Relaxed surfaces of BC2N (R3m)

Miller indices refer to the conventional cell with roughly a = 2.5 Å, c = 12.6 Å. A slab's termination, or an adsorbate's site, needn't be the most stable one. Unless it was free, the lattice is the bulk crystal's, which may come from another functional.

A (0001) slab (4 B, 8 C and 4 N atoms), relaxed in r2SCAN with the first 6 atoms held:
16
Lattice="2.5319 0 0 -1.2659 2.1927 0 0 0 28.4269" pbc="T T F"
B 0 0 11.324
C 0 0 12.952
C 1.266 0.731 13.451
N 1.266 0.731 14.975
B 0 1.462 15.517
C 0 1.462 17.145
N 0 0 6.723
B 1.266 0.731 6.966
C 1.266 0.731 8.787
C 0 1.462 9.229
N 0 1.462 10.798
C 0 0 17.638
N 0 0 19.181
B 1.266 0.731 19.708
C 1.266 0.731 21.425
C 0 1.462 21.627

A (11-20) slab (9 B, 18 C and 9 N atoms), relaxed in r2SCAN:
36
Lattice="4.3853 0 0 1.4618 4.1927 0 0 0 23.3075" pbc="T T F"
N 2.871 3.612 6.606
C 4.288 1.606 6.693
B 0.126 0.079 6.821
C 3.033 2.224 6.786
B 2.186 0.015 7.8
C 2.155 1.619 7.809
C 5.131 2.16 7.821
N 5.095 3.641 7.84
B 4.384 0.012 9.135
C 4.383 1.641 9.122
C 2.928 2.138 9.127
N 2.919 3.656 9.121
B 2.186 0.006 10.383
C 2.187 1.633 10.385
C 5.114 2.137 10.387
N 5.11 3.659 10.387
B 4.381 0.009 11.654
C 4.382 1.637 11.654
C 2.922 2.136 11.654
N 2.919 3.658 11.654
B 2.186 0.006 12.924
C 2.187 1.633 12.923
C 5.114 2.137 12.92
N 5.11 3.659 12.92
B 4.384 0.012 14.172
C 4.383 1.641 14.185
C 2.928 2.138 14.181
N 2.919 3.656 14.187
B 2.186 0.015 15.508
C 2.155 1.619 15.499
C 5.131 2.16 15.487
N 5.095 3.641 15.468
B 0.126 0.079 16.486
C 3.033 2.224 16.521
C 4.288 1.606 16.615
N 2.871 3.612 16.702

A (01-18) slab (8 B, 16 C and 8 N atoms), relaxed in r2SCAN with the first 12 atoms held:
32
Lattice="2.5319 0 0 0 7.195 0 0 0 23.4613" pbc="T T F"
B 0 0.142 10.437
N 1.266 6.427 10.423
C 1.266 2.872 10.483
C 0 3.757 10.462
C 1.266 1.975 11.74
N 0 4.645 11.701
B 1.266 5.555 11.715
C 0 1.091 11.76
C 0 0.194 13.018
N 1.266 2.864 12.979
B 0 3.773 12.993
C 1.266 6.504 13.038
N 0 4.698 6.649
B 1.266 5.403 6.751
B 0 3.414 7.413
C 1.266 6.809 7.478
N 1.266 2.803 7.793
C 0 0.134 7.931
N 0 1.018 9.077
B 1.266 1.969 9.058
C 0 4.724 9.359
C 1.266 5.412 9.425
B 1.266 1.859 14.093
N 0 1.134 14.175
C 0 4.704 14.346
C 1.266 5.59 14.368
C 0 3.715 15.468
N 1.266 6.365 15.629
C 1.266 3.14 15.889
B 0 6.933 16.046
C 1.266 1.864 16.622
C 0 1.17 16.725

A (01-15) slab (7 B, 14 C and 7 N atoms), relaxed in r2SCAN with the first 12 atoms held:
28
Lattice="2.5319 0 0 1.2659 5.5618 0 0 0 24.1672" pbc="T T F"
B 1.266 2.69 9.896
N 2.532 1.801 10.091
C 2.532 4.773 10.743
C 1.266 3.917 10.966
B 2.532 1.249 11.549
N 1.266 0.361 11.744
C 1.266 3.333 12.395
C 2.532 2.476 12.618
B 2.532 5.37 13.202
N 1.266 4.482 13.397
C 2.532 1.892 14.048
C 1.266 1.035 14.271
B 2.532 0.013 6.742
N 2.532 4.863 6.81
C 2.532 1.515 7.215
C 1.266 2.141 7.48
B 2.532 4.168 8.163
N 1.266 3.267 8.398
C 2.532 0.619 9.248
C 2.532 5.383 9.307
B 1.266 3.851 14.838
N 2.532 3.043 14.944
C 1.266 0.414 15.754
C 1.266 5.13 15.923
N 1.266 1.419 16.832
B 2.532 2.055 17.111
C 1.266 4.225 17.071
C 2.532 3.594 17.397
